Relaxed structures: Ba2Zr3O8

One point defect at a time was put into Ba2Zr3O8: O vacancy (site 1 of 3); Ba vacancy; Li interstitial. The perfect cell has 26 atoms. Its lattice was held, and the atoms relaxed.

A neutral O vacancy (site 1 of 3) in Ba2Zr3O8 (C2/m), 26-atom cell, relaxed in r2SCAN:
25
Lattice="0 -6.6293 0 -6.2691 3.3146 0.128 3.6914 0 -10.4948" pbc="T T T"
O 2.327 -5.224 -9.853
O 2.327 -1.405 -9.853
Ba -0.213 0 -9.503
Zr 2.717 -4.875 -7.847
O 1.386 -3.315 -7.76
Zr 2.717 -1.755 -7.847
O -2.219 0 -7.846
O 1.474 0 -7.339
Ba -0.595 -3.315 -6.046
O -2.998 -1.901 -5.747
O -2.998 1.901 -5.747
Zr -4.402 -3.315 -5.1
O 0.449 -5.206 -4.638
O 0.449 -1.423 -4.638
Ba -1.969 0 -4.334
O -4.007 -3.315 -3.03
O -4.028 0 -2.701
Zr -5.338 -1.572 -2.505
Zr -5.338 1.572 -2.505
O -0.387 -3.315 -2.45
O -0.396 0 -2.122
Ba -2.444 -3.315 -0.77
O -4.848 -1.888 -0.517
O -4.848 1.888 -0.517
Zr -0.004 0 -0.035

A neutral O vacancy (site 1 of 3) in Ba2Zr3O8 (C2/m), 26-atom cell, relaxed in PBEsol:
25
Lattice="0 -6.5934 0 -6.2027 3.2967 0.1303 3.6574 0 -10.4365" pbc="T T T"
O 2.294 -5.197 -9.801
O 2.294 -1.396 -9.801
Ba -0.207 0 -9.443
Zr 2.688 -4.848 -7.802
Zr 2.688 -1.746 -7.802
O -2.182 0 -7.804
O 1.363 -3.297 -7.714
O 1.458 0 -7.3
Ba -0.588 -3.297 -6.016
O -2.947 -1.892 -5.71
O -2.947 1.892 -5.71
Zr -4.351 -3.297 -5.068
O 0.431 -5.178 -4.615
O 0.431 -1.415 -4.615
Ba -1.938 0 -4.315
O -3.955 -3.297 -3.006
O -3.975 0 -2.698
Zr -5.279 -1.564 -2.488
Zr -5.279 1.564 -2.488
O -0.389 -3.297 -2.419
O -0.397 0 -2.111
Ba -2.423 -3.297 -0.756
O -4.781 -1.878 -0.506
O -4.781 1.878 -0.506
Zr -0.002 0 -0.041

A neutral Ba vacancy in Ba2Zr3O8 (C2/m), 26-atom cell, spin-polarized, relaxed in r2SCAN:
25
Lattice="0 -6.6293 0 -6.2691 3.3146 0.128 3.6914 0 -10.4948" pbc="T T T"
O 2.318 -5.183 -9.858
O 2.318 -1.446 -9.858
Ba -0.076 0 -9.484
O -2.151 -3.315 -8.287
O 1.466 -3.315 -7.972
O -2.126 0 -7.877
Zr -3.336 -1.651 -7.731
Zr -3.336 1.651 -7.731
O 1.558 0 -7.392
O -3.262 -1.732 -5.71
O -3.262 1.732 -5.71
Zr -4.402 -3.315 -5.169
O 0.308 -5.412 -4.562
O 0.308 -1.217 -4.562
Ba -2.02 0 -4.338
O -4.01 -3.315 -3.027
O -4.05 0 -2.696
Zr -5.333 -1.582 -2.472
Zr -5.333 1.582 -2.472
O -0.358 -3.315 -2.407
O -0.413 0 -2.047
Ba -2.422 -3.315 -0.828
O -4.843 -1.888 -0.497
O -4.843 1.888 -0.497
Zr 0.003 0 -0.028

A neutral Li interstitial in Ba2Zr3O8 (C2/m), 26-atom cell, spin-polarized, relaxed in r2SCAN:
27
Lattice="0 -6.6293 0 -6.2691 3.3146 0.128 3.6914 0 -10.4948" pbc="T T T"
O 2.268 -5.213 -9.989
O 2.268 -1.417 -9.989
Ba -0.122 0 -9.647
Li -0.264 -3.315 -8.999
O -2.06 -3.315 -8.394
Zr 2.778 -4.9 -7.974
Zr 2.778 -1.729 -7.974
O -2.198 0 -8.034
O 1.323 -3.315 -7.919
O 1.474 0 -7.439
Ba -0.59 -3.315 -5.951
O -2.962 -1.881 -5.847
O -2.962 1.881 -5.847
Zr -4.379 -3.315 -5.22
O 0.502 -5.214 -4.673
O 0.502 -1.415 -4.673
Ba -1.907 0 -4.395
O -3.904 -3.315 -3.11
O -3.88 0 -2.661
O -0.247 -3.315 -2.57
Zr -5.197 -1.592 -2.555
Zr -5.197 1.592 -2.555
O -0.31 0 -2.211
Ba -2.26 -3.315 -1.039
O -4.751 -1.955 -0.501
O -4.751 1.955 -0.501
Zr -0.059 0 -0.156

A neutral Li interstitial in Ba2Zr3O8 (C2/m), 26-atom cell, spin-polarized, relaxed in PBEsol:
27
Lattice="0 -6.5934 0 -6.2027 3.2967 0.1303 3.6574 0 -10.4365" pbc="T T T"
O 2.225 -5.183 -9.934
O 2.225 -1.41 -9.934
Ba -0.111 0 -9.596
Li -0.246 -3.297 -8.963
O -2.036 -3.297 -8.336
O -2.164 0 -8.002
Zr 2.755 -4.877 -7.928
Zr 2.755 -1.716 -7.928
O 1.318 -3.297 -7.848
O 1.458 0 -7.405
Ba -0.58 -3.297 -5.923
O -2.908 -1.873 -5.808
O -2.908 1.873 -5.808
Zr -4.329 -3.297 -5.185
O 0.481 -5.187 -4.65
O 0.481 -1.406 -4.65
Ba -1.878 0 -4.368
O -3.855 -3.297 -3.086
O -3.829 0 -2.655
O -0.253 -3.297 -2.544
Zr -5.142 -1.585 -2.537
Zr -5.142 1.585 -2.537
O -0.315 0 -2.206
Ba -2.24 -3.297 -1.031
O -4.687 -1.947 -0.49
O -4.687 1.947 -0.49
Zr -0.065 0 -0.158
